Relaxed structures from a DFT study of MoF6 adsorbed on Mo(110) precovered with 7.1 F per nm²

They can include metastable forms and reference structures, such as a clean host or a free molecule. Learned potentials proposed many of the starting structures, and made any amorphous part.

A slab (F14Mo65, net moment 1.7 μB), relaxed in rev-vdW-DF2 with the first 32 atoms held:
79
Lattice="10.9074 0 0 -3.6358 10.2836 0 0 0 25" pbc="T T F"
Mo 0 0 6
Mo 2.727 0 6
Mo 5.454 0 6
Mo 8.181 0 6
Mo -0.909 2.571 6
Mo 1.818 2.571 6
Mo 4.545 2.571 6
Mo 7.272 2.571 6
Mo -1.818 5.142 6
Mo 0.909 5.142 6
Mo 3.636 5.142 6
Mo 6.363 5.142 6
Mo -2.727 7.713 6
Mo 0 7.713 6
Mo 2.727 7.713 6
Mo 5.454 7.713 6
Mo 0.909 1.285 8.226
Mo 3.636 1.285 8.226
Mo 6.363 1.285 8.226
Mo 9.089 1.285 8.226
Mo 0 3.856 8.226
Mo 2.727 3.856 8.226
Mo 5.454 3.856 8.226
Mo 8.181 3.856 8.226
Mo -0.909 6.427 8.226
Mo 1.818 6.427 8.226
Mo 4.545 6.427 8.226
Mo 7.272 6.427 8.226
Mo -1.818 8.998 8.226
Mo 0.909 8.998 8.226
Mo 3.636 8.998 8.226
Mo 6.363 8.998 8.226
Mo 1.824 2.559 10.404
Mo 7.26 2.578 10.444
Mo 6.358 5.152 10.449
Mo 0.017 7.706 10.442
Mo 5.463 7.71 10.418
Mo 4.532 10.282 10.446
Mo 5.438 0.021 10.511
Mo 4.54 2.588 10.495
Mo 9.999 2.551 10.482
Mo -1.799 5.128 10.496
Mo 0.927 5.138 10.492
Mo 3.645 5.154 10.494
Mo 2.735 7.723 10.459
Mo 8.18 7.696 10.468
Mo -0.909 10.273 10.489
Mo 7.27 10.264 10.472
Mo 3.762 8.968 12.546
Mo 0.923 1.248 12.601
Mo 9.019 1.331 12.648
Mo 0.131 3.709 12.65
Mo 2.692 3.802 12.602
Mo -0.846 6.412 12.646
Mo 4.546 6.397 12.645
Mo 7.235 6.493 12.56
Mo -1.686 8.836 12.641
Mo 6.31 9.074 12.637
Mo 3.442 1.337 12.666
Mo 6.434 1.3 12.652
Mo 5.6 3.864 12.719
Mo 8.098 3.907 12.651
Mo 1.781 6.562 12.693
Mo 0.929 8.955 12.675
F 10.381 0.527 14.111
F 5.074 2.123 14.08
F 9.415 3.069 14.092
F 0.345 5.42 14.106
F 8.493 5.623 14.059
F 7.61 8.25 14.098
F 2.503 9.815 14.051
F -0.228 9.943 14.165
F 5.168 5.021 14.528
F 3.017 6.562 14.502
F 2.816 3.992 14.72
Mo 3.68 5.234 16.04
F 4.708 6.683 16.546
F 4.316 3.852 17.118
F 2.153 5.395 17.097

A slab (F14Mo65, net moment 1.5 μB), relaxed in rev-vdW-DF2 with the first 32 atoms held:
79
Lattice="10.9074 0 0 -3.6358 10.2836 0 0 0 25" pbc="T T F"
Mo 0 0 6
Mo 2.727 0 6
Mo 5.454 0 6
Mo 8.181 0 6
Mo -0.909 2.571 6
Mo 1.818 2.571 6
Mo 4.545 2.571 6
Mo 7.272 2.571 6
Mo -1.818 5.142 6
Mo 0.909 5.142 6
Mo 3.636 5.142 6
Mo 6.363 5.142 6
Mo -2.727 7.713 6
Mo 0 7.713 6
Mo 2.727 7.713 6
Mo 5.454 7.713 6
Mo 0.909 1.285 8.226
Mo 3.636 1.285 8.226
Mo 6.363 1.285 8.226
Mo 9.089 1.285 8.226
Mo 0 3.856 8.226
Mo 2.727 3.856 8.226
Mo 5.454 3.856 8.226
Mo 8.181 3.856 8.226
Mo -0.909 6.427 8.226
Mo 1.818 6.427 8.226
Mo 4.545 6.427 8.226
Mo 7.272 6.427 8.226
Mo -1.818 8.998 8.226
Mo 0.909 8.998 8.226
Mo 3.636 8.998 8.226
Mo 6.363 8.998 8.226
Mo 8.158 0.016 10.436
Mo 1.827 2.569 10.445
Mo 3.64 5.134 10.445
Mo 6.362 5.159 10.433
Mo 8.161 7.727 10.449
Mo -0.925 10.278 10.432
Mo 5.431 0 10.479
Mo 10.882 0.021 10.489
Mo 4.529 2.582 10.472
Mo 7.264 2.592 10.479
Mo 9.983 2.583 10.507
Mo 0.911 5.14 10.468
Mo -1.818 5.15 10.46
Mo -0.008 7.71 10.46
Mo 2.71 7.723 10.507
Mo 5.426 7.73 10.489
Mo 0.926 1.296 12.613
Mo 3.547 1.326 12.628
Mo 6.391 1.266 12.57
Mo 0.077 3.801 12.618
Mo 5.386 3.926 12.628
Mo 1.896 6.374 12.618
Mo 4.54 6.408 12.613
Mo 7.332 6.419 12.599
Mo -1.79 8.944 12.6
Mo 9.024 1.294 12.668
Mo 2.626 3.928 12.723
Mo 8.04 4.01 12.663
Mo -1.051 6.528 12.665
Mo 0.717 9.079 12.663
Mo 3.606 9.057 12.669
Mo 6.185 9.124 12.671
F -0.372 2.061 14.108
F 7.835 2.295 14.126
F -1.11 4.747 14.083
F 0.607 7.176 14.084
F 6.134 7.347 14.07
F 3.386 7.376 14.108
F -3.065 9.763 14.07
F 2.265 9.845 14.126
F 3.904 1.437 14.717
F 5.401 3.553 14.718
F 2.788 3.815 14.815
Mo 4.082 2.899 16.122
F 2.656 2.126 17.009
F 4.339 4.499 17.012
F 5.383 1.978 17.09

A slab (F14Mo65), relaxed in rev-vdW-DF2 with the first 32 atoms held:
79
Lattice="10.9074 0 0 -3.6358 10.2836 0 0 0 25" pbc="T T F"
Mo 0 0 6
Mo 2.727 0 6
Mo 5.454 0 6
Mo 8.181 0 6
Mo -0.909 2.571 6
Mo 1.818 2.571 6
Mo 4.545 2.571 6
Mo 7.272 2.571 6
Mo -1.818 5.142 6
Mo 0.909 5.142 6
Mo 3.636 5.142 6
Mo 6.363 5.142 6
Mo -2.727 7.713 6
Mo 0 7.713 6
Mo 2.727 7.713 6
Mo 5.454 7.713 6
Mo 0.909 1.285 8.226
Mo 3.636 1.285 8.226
Mo 6.363 1.285 8.226
Mo 9.089 1.285 8.226
Mo 0 3.856 8.226
Mo 2.727 3.856 8.226
Mo 5.454 3.856 8.226
Mo 8.181 3.856 8.226
Mo -0.909 6.427 8.226
Mo 1.818 6.427 8.226
Mo 4.545 6.427 8.226
Mo 7.272 6.427 8.226
Mo -1.818 8.998 8.226
Mo 0.909 8.998 8.226
Mo 3.636 8.998 8.226
Mo 6.363 8.998 8.226
Mo -0.901 2.583 10.437
Mo -1.8 5.148 10.431
Mo -0.92 10.263 10.441
Mo 8.175 0.014 10.495
Mo 1.834 2.55 10.453
Mo 4.545 2.584 10.453
Mo 7.287 2.567 10.495
Mo 0.935 5.134 10.476
Mo 3.644 5.124 10.455
Mo 6.384 5.145 10.456
Mo 0.003 7.697 10.454
Mo 2.736 7.713 10.461
Mo 5.437 7.692 10.489
Mo 8.172 7.728 10.49
Mo 1.821 10.274 10.464
Mo 7.252 10.274 10.496
Mo 3.689 1.256 12.605
Mo 6.333 1.256 12.636
Mo 0.856 1.376 12.604
Mo 0.103 3.824 12.582
Mo 8.186 3.846 12.566
Mo 7.453 6.31 12.621
Mo -0.988 6.381 12.644
Mo 1.885 6.407 12.61
Mo 4.581 6.405 12.594
Mo 0.782 8.928 12.573
Mo 5.382 3.811 12.715
Mo -1.658 8.976 12.695
Mo 3.654 9.019 12.656
Mo 6.246 9.105 12.707
Mo 9.244 1.329 12.757
Mo 2.767 3.856 12.779
F 5.902 5.584 14.041
F 7.515 8.019 14.025
F 4.7 7.914 14.127
F 1.937 8.063 14.082
F 1.441 0.101 14.177
F 6.914 0.083 14.236
F -0.295 5.167 14.2
F 8.6 2.681 14.257
F 2.374 5.284 14.31
F 9.642 0.075 14.379
F 5.923 2.631 14.461
F 3.948 0.871 14.735
Mo 3.841 2.833 14.915
F 2.158 2.708 15.704
F 4.482 4.301 15.848

A slab (F14Mo65, net moment 1.7 μB), relaxed in rev-vdW-DF2 with the first 32 atoms held:
79
Lattice="10.9074 0 0 -3.6358 10.2836 0 0 0 25" pbc="T T F"
Mo 0 0 6
Mo 2.727 0 6
Mo 5.454 0 6
Mo 8.181 0 6
Mo -0.909 2.571 6
Mo 1.818 2.571 6
Mo 4.545 2.571 6
Mo 7.272 2.571 6
Mo -1.818 5.142 6
Mo 0.909 5.142 6
Mo 3.636 5.142 6
Mo 6.363 5.142 6
Mo -2.727 7.713 6
Mo 0 7.713 6
Mo 2.727 7.713 6
Mo 5.454 7.713 6
Mo 0.909 1.285 8.226
Mo 3.636 1.285 8.226
Mo 6.363 1.285 8.226
Mo 9.089 1.285 8.226
Mo 0 3.856 8.226
Mo 2.727 3.856 8.226
Mo 5.454 3.856 8.226
Mo 8.181 3.856 8.226
Mo -0.909 6.427 8.226
Mo 1.818 6.427 8.226
Mo 4.545 6.427 8.226
Mo 7.272 6.427 8.226
Mo -1.818 8.998 8.226
Mo 0.909 8.998 8.226
Mo 3.636 8.998 8.226
Mo 6.363 8.998 8.226
Mo 1.802 2.568 10.422
Mo 7.257 2.582 10.437
Mo 0.012 7.704 10.436
Mo 2.732 7.711 10.447
Mo 5.444 7.72 10.422
Mo 8.177 7.705 10.445
Mo 5.439 0.011 10.502
Mo 8.161 0.003 10.497
Mo 10.893 0.002 10.505
Mo 4.535 2.579 10.486
Mo 9.988 2.559 10.483
Mo -1.793 5.147 10.478
Mo 0.925 5.152 10.479
Mo 3.644 5.156 10.484
Mo 6.363 5.158 10.457
Mo -0.931 10.281 10.488
Mo 0.095 3.788 12.605
Mo 2.728 3.816 12.601
Mo 8.162 3.878 12.605
Mo -0.949 6.478 12.645
Mo 7.194 6.528 12.551
Mo -1.737 8.93 12.638
Mo 6.42 8.947 12.639
Mo 0.965 8.959 12.646
Mo 3.709 8.976 12.593
Mo 0.869 1.325 12.664
Mo 3.433 1.362 12.651
Mo 6.352 1.368 12.655
Mo 8.904 1.464 12.699
Mo 5.518 3.884 12.672
Mo 4.502 6.411 12.654
Mo 1.772 6.545 12.675
F 5.035 2.159 14.113
F 0.261 5.491 14.09
F 8.38 5.561 14.069
F -2.996 9.862 14.077
F -0.255 9.918 14.101
F 2.451 9.887 14.055
F 5.175 9.894 14.071
F -0.394 2.084 14.189
F 5.168 5.039 14.513
F 3.001 6.555 14.512
F 2.792 3.999 14.723
Mo 3.684 5.229 16.038
F 4.698 6.689 16.542
F 4.329 3.841 17.098
F 2.17 5.389 17.116

A slab (F14Mo65), relaxed in rev-vdW-DF2 with the first 32 atoms held:
79
Lattice="10.9074 0 0 -3.6358 10.2836 0 0 0 25" pbc="T T F"
Mo 0 0 6
Mo 2.727 0 6
Mo 5.454 0 6
Mo 8.181 0 6
Mo -0.909 2.571 6
Mo 1.818 2.571 6
Mo 4.545 2.571 6
Mo 7.272 2.571 6
Mo -1.818 5.142 6
Mo 0.909 5.142 6
Mo 3.636 5.142 6
Mo 6.363 5.142 6
Mo -2.727 7.713 6
Mo 0 7.713 6
Mo 2.727 7.713 6
Mo 5.454 7.713 6
Mo 0.909 1.285 8.226
Mo 3.636 1.285 8.226
Mo 6.363 1.285 8.226
Mo 9.089 1.285 8.226
Mo 0 3.856 8.226
Mo 2.727 3.856 8.226
Mo 5.454 3.856 8.226
Mo 8.181 3.856 8.226
Mo -0.909 6.427 8.226
Mo 1.818 6.427 8.226
Mo 4.545 6.427 8.226
Mo 7.272 6.427 8.226
Mo -1.818 8.998 8.226
Mo 0.909 8.998 8.226
Mo 3.636 8.998 8.226
Mo 6.363 8.998 8.226
Mo 1.815 2.572 10.44
Mo 4.557 2.567 10.423
Mo 3.646 5.128 10.44
Mo -1.814 5.154 10.433
Mo -0.931 10.262 10.392
Mo 8.159 0.026 10.459
Mo 10.894 0.018 10.475
Mo 7.262 2.581 10.498
Mo 9.987 2.571 10.47
Mo 0.933 5.132 10.458
Mo 6.345 5.16 10.505
Mo 0.028 7.694 10.453
Mo 2.737 7.717 10.498
Mo 5.439 7.713 10.511
Mo 8.158 7.715 10.458
Mo 1.849 10.265 10.513
Mo 0.962 1.308 12.621
Mo 3.626 1.276 12.554
Mo 9.138 1.347 12.639
Mo 0.023 3.857 12.573
Mo 8.146 3.926 12.584
Mo 1.876 6.317 12.645
Mo -1.049 6.442 12.591
Mo -1.671 8.967 12.582
Mo 0.743 8.989 12.624
Mo 2.781 3.793 12.673
Mo 5.337 3.801 12.703
Mo 4.415 6.39 12.695
Mo 7.426 6.415 12.698
Mo 6.238 9.125 12.665
Mo 6.314 1.279 12.751
Mo 3.802 9.055 12.778
F -2.889 9.901 14.016
F -0.227 2.194 14.099
F 8.181 2.502 14.146
F 5.637 5.403 14.101
F 0.184 5.55 14.051
F 1.609 7.863 14.114
F 6.746 7.722 14.16
F 4.133 7.668 14.314
F 3.101 10.252 14.316
F 5.723 2.556 14.396
F 2.143 3.775 14.634
Mo 3.525 2.196 15.031
F 1.958 1.486 15.71
F 4.438 0.788 15.83
F 4.251 3.661 15.935

A slab (F8Mo64), relaxed in rev-vdW-DF2 with the first 32 atoms held:
72
Lattice="10.9074 0 0 -3.6358 10.2836 0 0 0 25" pbc="T T F"
Mo 0 0 6
Mo 2.727 0 6
Mo 5.454 0 6
Mo 8.181 0 6
Mo -0.909 2.571 6
Mo 1.818 2.571 6
Mo 4.545 2.571 6
Mo 7.272 2.571 6
Mo -1.818 5.142 6
Mo 0.909 5.142 6
Mo 3.636 5.142 6
Mo 6.363 5.142 6
Mo -2.727 7.713 6
Mo 0 7.713 6
Mo 2.727 7.713 6
Mo 5.454 7.713 6
Mo 0.909 1.285 8.226
Mo 3.636 1.285 8.226
Mo 6.363 1.285 8.226
Mo 9.089 1.285 8.226
Mo 0 3.856 8.226
Mo 2.727 3.856 8.226
Mo 5.454 3.856 8.226
Mo 8.181 3.856 8.226
Mo -0.909 6.427 8.226
Mo 1.818 6.427 8.226
Mo 4.545 6.427 8.226
Mo 7.272 6.427 8.226
Mo -1.818 8.998 8.226
Mo 0.909 8.998 8.226
Mo 3.636 8.998 8.226
Mo 6.363 8.998 8.226
Mo 2.712 0.003 10.433
Mo 8.155 0.018 10.443
Mo 1.811 2.577 10.438
Mo 4.545 2.571 10.437
Mo 3.628 5.146 10.438
Mo 6.355 5.154 10.433
Mo 10.89 0.019 10.484
Mo 7.272 2.582 10.48
Mo 9.987 2.584 10.513
Mo -1.82 5.144 10.472
Mo 0.892 5.154 10.467
Mo -0.003 7.714 10.472
Mo 2.711 7.72 10.513
Mo 5.43 7.723 10.484
Mo 8.165 7.724 10.454
Mo 1.807 10.279 10.48
Mo 0.933 1.32 12.634
Mo 3.581 1.344 12.559
Mo 2.674 3.894 12.603
Mo 5.38 3.888 12.559
Mo 4.52 6.393 12.634
Mo 7.318 6.396 12.6
Mo -1.774 8.965 12.6
Mo 6.285 1.341 12.668
Mo 9.029 1.253 12.662
Mo 0.101 3.836 12.655
Mo 8.002 3.974 12.663
Mo 1.871 6.339 12.655
Mo -1.044 6.523 12.681
Mo 0.738 9.128 12.663
Mo 3.646 9.066 12.662
Mo 6.188 9.122 12.666
F -0.396 2.104 14.099
F -1.099 4.773 14.113
F 0.587 7.156 14.113
F 6.121 7.333 14.074
F 3.338 7.385 14.099
F -3.056 9.78 14.074
F 7.811 2.151 14.153
F 2.393 9.915 14.152
